Relaxed structures from a DFT study of cyclo[CCHCHCHCH] adsorbed on Ru(0001)

They can include metastable forms and reference structures, such as a clean host or a free molecule. Learned potentials proposed many of the starting structures, and made any amorphous part.

A slab (C5H4Ru64), relaxed in rev-vdW-DF2 with the first 32 atoms held:
73
Lattice="10.8425 0 0 -5.4212 9.3898 0 0 0 22.5" pbc="T T F"
Ru 0 1.565 6
Ru 2.711 1.565 6
Ru 5.421 1.565 6
Ru 8.132 1.565 6
Ru -1.355 3.912 6
Ru 1.355 3.912 6
Ru 4.066 3.912 6
Ru 6.777 3.912 6
Ru -2.711 6.26 6
Ru 0 6.26 6
Ru 2.711 6.26 6
Ru 5.421 6.26 6
Ru -4.066 8.607 6
Ru -1.355 8.607 6
Ru 1.355 8.607 6
Ru 4.066 8.607 6
Ru 1.355 0.783 8.138
Ru 4.066 0.783 8.138
Ru 6.777 0.783 8.138
Ru 9.487 0.783 8.138
Ru 0 3.13 8.138
Ru 2.711 3.13 8.138
Ru 5.421 3.13 8.138
Ru 8.132 3.13 8.138
Ru -1.355 5.477 8.138
Ru 1.355 5.477 8.138
Ru 4.066 5.477 8.138
Ru 6.777 5.477 8.138
Ru -2.711 7.825 8.138
Ru 0 7.825 8.138
Ru 2.711 7.825 8.138
Ru 5.421 7.825 8.138
Ru -0.017 1.549 10.231
Ru 8.143 1.548 10.271
Ru 2.737 1.568 10.253
Ru 5.433 1.562 10.28
Ru -1.365 3.91 10.258
Ru 1.379 3.924 10.255
Ru 4.058 3.901 10.287
Ru 6.774 3.912 10.277
Ru 5.427 6.244 10.277
Ru -2.697 6.26 10.274
Ru 0.011 6.257 10.268
Ru 2.722 6.261 10.279
Ru -4.066 8.59 10.257
Ru -1.347 8.607 10.267
Ru 1.366 8.607 10.271
Ru 4.063 8.614 10.271
Ru 1.378 0.76 12.274
Ru 4.113 0.771 12.328
Ru 6.799 0.781 12.343
Ru 5.43 3.127 12.336
Ru 8.093 3.14 12.323
Ru 0 3.155 12.274
Ru -1.366 5.497 12.319
Ru 1.373 5.52 12.326
Ru 4.073 5.481 12.339
Ru 6.791 5.481 12.333
Ru -2.698 7.8 12.319
Ru 0.001 7.826 12.335
Ru 2.722 7.842 12.346
Ru 5.414 7.778 12.321
Ru 9.496 0.788 12.49
Ru 2.68 3.108 12.46
C -0.076 1.516 14.019
C 1.229 0.902 14.368
C 0.068 2.952 14.368
C 2.186 1.982 14.634
C 1.489 3.217 14.632
H -0.729 3.538 14.83
H -4.099 9.304 14.824
H 3.168 1.833 15.082
H 1.867 4.131 15.09

A slab (C5H4Ru64), relaxed in rev-vdW-DF2 with the first 32 atoms held:
73
Lattice="10.8425 0 0 -5.4212 9.3898 0 0 0 22.5" pbc="T T F"
Ru 0 1.565 6
Ru 2.711 1.565 6
Ru 5.421 1.565 6
Ru 8.132 1.565 6
Ru -1.355 3.912 6
Ru 1.355 3.912 6
Ru 4.066 3.912 6
Ru 6.777 3.912 6
Ru -2.711 6.26 6
Ru 0 6.26 6
Ru 2.711 6.26 6
Ru 5.421 6.26 6
Ru -4.066 8.607 6
Ru -1.355 8.607 6
Ru 1.355 8.607 6
Ru 4.066 8.607 6
Ru 1.355 0.783 8.138
Ru 4.066 0.783 8.138
Ru 6.777 0.783 8.138
Ru 9.487 0.783 8.138
Ru 0 3.13 8.138
Ru 2.711 3.13 8.138
Ru 5.421 3.13 8.138
Ru 8.132 3.13 8.138
Ru -1.355 5.477 8.138
Ru 1.355 5.477 8.138
Ru 4.066 5.477 8.138
Ru 6.777 5.477 8.138
Ru -2.711 7.825 8.138
Ru 0 7.825 8.138
Ru 2.711 7.825 8.138
Ru 5.421 7.825 8.138
Ru 2.716 1.559 10.247
Ru -0.007 6.273 10.248
Ru 2.714 6.273 10.232
Ru 5.441 6.275 10.25
Ru 0.009 1.56 10.286
Ru 5.425 1.561 10.287
Ru 8.139 1.56 10.269
Ru -1.348 3.906 10.27
Ru 1.37 3.886 10.271
Ru 4.065 3.889 10.268
Ru 6.782 3.908 10.27
Ru -2.704 6.25 10.276
Ru -4.06 8.611 10.281
Ru -1.349 8.61 10.283
Ru 1.373 8.6 10.278
Ru 4.062 8.601 10.277
Ru 1.368 0.804 12.34
Ru 4.063 0.806 12.337
Ru 6.785 0.786 12.338
Ru 9.485 0.788 12.341
Ru -0.032 3.089 12.332
Ru 5.458 3.091 12.334
Ru 8.132 3.132 12.34
Ru -1.375 5.485 12.32
Ru 1.323 5.472 12.277
Ru 4.106 5.476 12.274
Ru 6.804 5.487 12.32
Ru -2.707 7.81 12.332
Ru -0.029 7.861 12.327
Ru 5.459 7.862 12.325
Ru 2.719 3.17 12.488
Ru 2.712 7.788 12.457
C 2.72 4.596 14.045
C 1.549 5.435 14.378
C 3.899 5.424 14.377
C 2.021 6.801 14.641
C 3.44 6.793 14.641
H 0.636 5.037 14.827
H 4.813 5.018 14.817
H 1.414 7.583 15.098
H 4.057 7.572 15.09

A slab (C5H4Ru64), relaxed in rev-vdW-DF2 with the first 32 atoms held:
73
Lattice="10.8425 0 0 -5.4212 9.3898 0 0 0 22.5" pbc="T T F"
Ru 0 1.565 6
Ru 2.711 1.565 6
Ru 5.421 1.565 6
Ru 8.132 1.565 6
Ru -1.355 3.912 6
Ru 1.355 3.912 6
Ru 4.066 3.912 6
Ru 6.777 3.912 6
Ru -2.711 6.26 6
Ru 0 6.26 6
Ru 2.711 6.26 6
Ru 5.421 6.26 6
Ru -4.066 8.607 6
Ru -1.355 8.607 6
Ru 1.355 8.607 6
Ru 4.066 8.607 6
Ru 1.355 0.783 8.138
Ru 4.066 0.783 8.138
Ru 6.777 0.783 8.138
Ru 9.487 0.783 8.138
Ru 0 3.13 8.138
Ru 2.711 3.13 8.138
Ru 5.421 3.13 8.138
Ru 8.132 3.13 8.138
Ru -1.355 5.477 8.138
Ru 1.355 5.477 8.138
Ru 4.066 5.477 8.138
Ru 6.777 5.477 8.138
Ru -2.711 7.825 8.138
Ru 0 7.825 8.138
Ru 2.711 7.825 8.138
Ru 5.421 7.825 8.138
Ru 0.028 1.548 10.231
Ru 2.712 1.552 10.271
Ru 5.423 1.562 10.28
Ru 8.115 1.568 10.253
Ru -1.367 3.925 10.254
Ru 1.375 3.91 10.258
Ru 4.081 3.911 10.277
Ru 6.796 3.901 10.289
Ru 5.43 6.247 10.277
Ru -2.708 6.26 10.28
Ru 0.004 6.256 10.266
Ru 2.711 6.259 10.272
Ru -4.054 8.612 10.271
Ru -1.354 8.607 10.271
Ru 1.36 8.605 10.266
Ru 4.078 8.591 10.257
Ru 4.046 0.779 12.342
Ru 6.738 0.765 12.328
Ru 9.467 0.76 12.274
Ru 2.757 3.144 12.325
Ru 5.417 3.129 12.338
Ru 0.007 3.157 12.273
Ru -1.359 5.52 12.328
Ru 1.371 5.495 12.319
Ru 4.062 5.48 12.33
Ru 6.775 5.482 12.337
Ru -2.718 7.844 12.343
Ru -0.001 7.825 12.333
Ru 2.703 7.802 12.318
Ru 5.432 7.777 12.324
Ru 1.356 0.783 12.489
Ru 8.168 3.108 12.457
C 0.087 1.514 14.012
C 9.626 0.898 14.367
C -0.055 2.949 14.365
C 8.67 1.979 14.632
C -1.476 3.214 14.63
H 0.742 3.533 14.83
H 4.113 9.301 14.826
H 7.688 1.832 15.083
H -1.853 4.128 15.089

A slab (C5H4Ru64), relaxed in rev-vdW-DF2 with the first 32 atoms held:
73
Lattice="10.8425 0 0 -5.4212 9.3898 0 0 0 22.5" pbc="T T F"
Ru 0 1.565 6
Ru 2.711 1.565 6
Ru 5.421 1.565 6
Ru 8.132 1.565 6
Ru -1.355 3.912 6
Ru 1.355 3.912 6
Ru 4.066 3.912 6
Ru 6.777 3.912 6
Ru -2.711 6.26 6
Ru 0 6.26 6
Ru 2.711 6.26 6
Ru 5.421 6.26 6
Ru -4.066 8.607 6
Ru -1.355 8.607 6
Ru 1.355 8.607 6
Ru 4.066 8.607 6
Ru 1.355 0.783 8.138
Ru 4.066 0.783 8.138
Ru 6.777 0.783 8.138
Ru 9.487 0.783 8.138
Ru 0 3.13 8.138
Ru 2.711 3.13 8.138
Ru 5.421 3.13 8.138
Ru 8.132 3.13 8.138
Ru -1.355 5.477 8.138
Ru 1.355 5.477 8.138
Ru 4.066 5.477 8.138
Ru 6.777 5.477 8.138
Ru -2.711 7.825 8.138
Ru 0 7.825 8.138
Ru 2.711 7.825 8.138
Ru 5.421 7.825 8.138
Ru 4.071 3.936 10.231
Ru 2.712 1.538 10.255
Ru 5.431 1.541 10.254
Ru 0.007 1.557 10.268
Ru 8.136 1.559 10.267
Ru -1.349 3.901 10.274
Ru 1.353 3.922 10.258
Ru 6.792 3.922 10.257
Ru -2.694 6.263 10.277
Ru -0.001 6.262 10.277
Ru 2.731 6.258 10.271
Ru 5.414 6.26 10.271
Ru -4.062 8.597 10.279
Ru -1.35 8.62 10.287
Ru 1.363 8.598 10.28
Ru 4.072 8.598 10.271
Ru 1.327 0.745 12.326
Ru 6.81 0.748 12.328
Ru 9.487 0.781 12.335
Ru -0.023 3.129 12.319
Ru 2.688 3.118 12.274
Ru 5.451 3.121 12.273
Ru 8.158 3.131 12.319
Ru -1.351 5.463 12.333
Ru 1.327 5.506 12.323
Ru 6.813 5.507 12.321
Ru -2.71 7.817 12.339
Ru 0.007 7.819 12.336
Ru 2.723 7.807 12.343
Ru 5.412 7.807 12.346
Ru 4.068 0.82 12.459
Ru 4.067 5.467 12.49
C 4.068 4.004 14.019
C 2.888 3.175 14.369
C 5.244 3.167 14.367
C 3.353 1.808 14.634
C 4.771 1.802 14.632
H 1.983 3.582 14.825
H 6.148 3.57 14.829
H 2.739 1.029 15.087
H 5.381 1.021 15.086

A slab (C5H4Ru64), relaxed in rev-vdW-DF2 with the first 32 atoms held:
73
Lattice="10.8425 0 0 -5.4212 9.3898 0 0 0 22.5" pbc="T T F"
Ru 0 1.565 6
Ru 2.711 1.565 6
Ru 5.421 1.565 6
Ru 8.132 1.565 6
Ru -1.355 3.912 6
Ru 1.355 3.912 6
Ru 4.066 3.912 6
Ru 6.777 3.912 6
Ru -2.711 6.26 6
Ru 0 6.26 6
Ru 2.711 6.26 6
Ru 5.421 6.26 6
Ru -4.066 8.607 6
Ru -1.355 8.607 6
Ru 1.355 8.607 6
Ru 4.066 8.607 6
Ru 1.355 0.783 8.138
Ru 4.066 0.783 8.138
Ru 6.777 0.783 8.138
Ru 9.487 0.783 8.138
Ru 0 3.13 8.138
Ru 2.711 3.13 8.138
Ru 5.421 3.13 8.138
Ru 8.132 3.13 8.138
Ru -1.355 5.477 8.138
Ru 1.355 5.477 8.138
Ru 4.066 5.477 8.138
Ru 6.777 5.477 8.138
Ru -2.711 7.825 8.138
Ru 0 7.825 8.138
Ru 2.711 7.825 8.138
Ru 5.421 7.825 8.138
Ru -1.362 3.926 10.248
Ru 1.359 3.925 10.232
Ru 4.085 3.927 10.25
Ru -4.061 8.602 10.247
Ru 0.015 1.539 10.271
Ru 2.709 1.542 10.268
Ru 5.426 1.56 10.27
Ru 8.139 1.559 10.27
Ru 6.783 3.902 10.276
Ru -2.704 6.262 10.283
Ru 0.017 6.253 10.277
Ru 2.706 6.253 10.278
Ru 5.427 6.263 10.281
Ru -1.352 8.604 10.287
Ru 1.362 8.602 10.269
Ru 4.075 8.602 10.286
Ru 4.103 0.744 12.334
Ru 9.454 0.741 12.332
Ru 6.777 0.785 12.34
Ru -0.034 3.123 12.276
Ru 2.749 3.13 12.274
Ru 5.447 3.14 12.32
Ru 8.111 3.138 12.319
Ru -1.384 5.514 12.327
Ru 4.104 5.514 12.325
Ru 6.78 5.463 12.332
Ru -2.714 7.848 12.337
Ru 0.008 7.829 12.338
Ru 2.708 7.83 12.341
Ru 5.434 7.846 12.34
Ru 1.365 0.823 12.489
Ru 1.357 5.441 12.457
C 1.358 2.249 14.044
C 0.175 3.072 14.378
C 2.526 3.094 14.376
C 0.628 4.443 14.642
C 2.046 4.458 14.639
H -0.735 2.662 14.82
H 3.441 2.701 14.824
H 0.007 5.218 15.09
H 2.649 5.243 15.097
